Relaxed point defects in KAgSe (P63/mmc)

Each is one defect in a periodic cell, named by the atoms that it adds and removes. Nearby atoms may have rearranged, and its site needn't be the most stable one. Unless it was free, the lattice is the bulk crystal's, which may come from another functional.

One Ag vacancy (Ag19K20Se20), relaxed in r2SCAN:
59
Lattice="11.3475 -3.9309 0 6.8085 3.9309 -9.1716 18.156 15.7236 -9.1716" pbc="T T T"
Se 31.761 13.078 -16.05
Ag 34.021 14.427 -16.053
Se 24.956 17.035 -16.052
Ag 24.964 14.419 -16.05
Ag 29.514 14.419 -16.048
K 20.423 11.784 -13.763
K 24.968 11.789 -13.767
K 29.493 11.779 -13.754
K 22.696 15.739 -13.754
Se 20.429 6.547 -11.464
Se 15.893 6.555 -11.464
Ag 15.892 9.174 -11.47
Ag 20.437 9.161 -11.496
Ag 24.963 9.166 -11.472
Se 18.16 10.484 -11.475
Se 22.696 10.483 -11.476
Se 27.229 10.484 -11.464
Ag 18.141 13.106 -11.469
Ag 22.697 13.107 -11.469
Ag 27.232 13.103 -11.458
Se 20.418 14.413 -11.461
Se 24.967 14.42 -11.463
Ag 22.684 5.225 -11.438
Se 24.96 6.545 -11.433
K 11.36 3.931 -9.157
K 13.623 7.843 -9.166
K 18.163 7.86 -9.166
K 22.679 7.856 -9.176
K 15.887 11.804 -9.175
K 20.42 11.8 -9.181
K 24.967 11.794 -9.165
K 18.154 0.124 -9.069
K 16.002 3.871 -9.06
K 20.318 3.862 -9.06
Se 11.337 1.295 -6.883
Se 15.836 1.28 -6.883
Ag 9.075 2.631 -6.882
Ag 13.613 2.611 -6.88
Se 9.136 5.208 -6.878
Se 13.655 5.24 -6.874
Se 18.165 5.291 -6.878
Ag 11.36 6.526 -6.878
Ag 15.919 6.571 -6.875
Ag 20.408 6.565 -6.879
Se 11.34 9.159 -6.881
Se 15.878 9.197 -6.877
Se 20.438 9.194 -6.877
Ag 13.595 10.473 -6.883
K 16.006 3.856 -4.696
K 20.321 3.864 -4.694
K 6.804 4.056 -4.685
K 9.074 0.017 -4.582
K 13.628 0.004 -4.591
K 11.355 3.925 -4.602
Se 11.348 -1.312 -2.317
Ag 2.274 1.308 -2.282
Ag 6.826 1.319 -2.287
Ag 11.352 1.31 -2.285
Se 4.543 2.615 -2.286
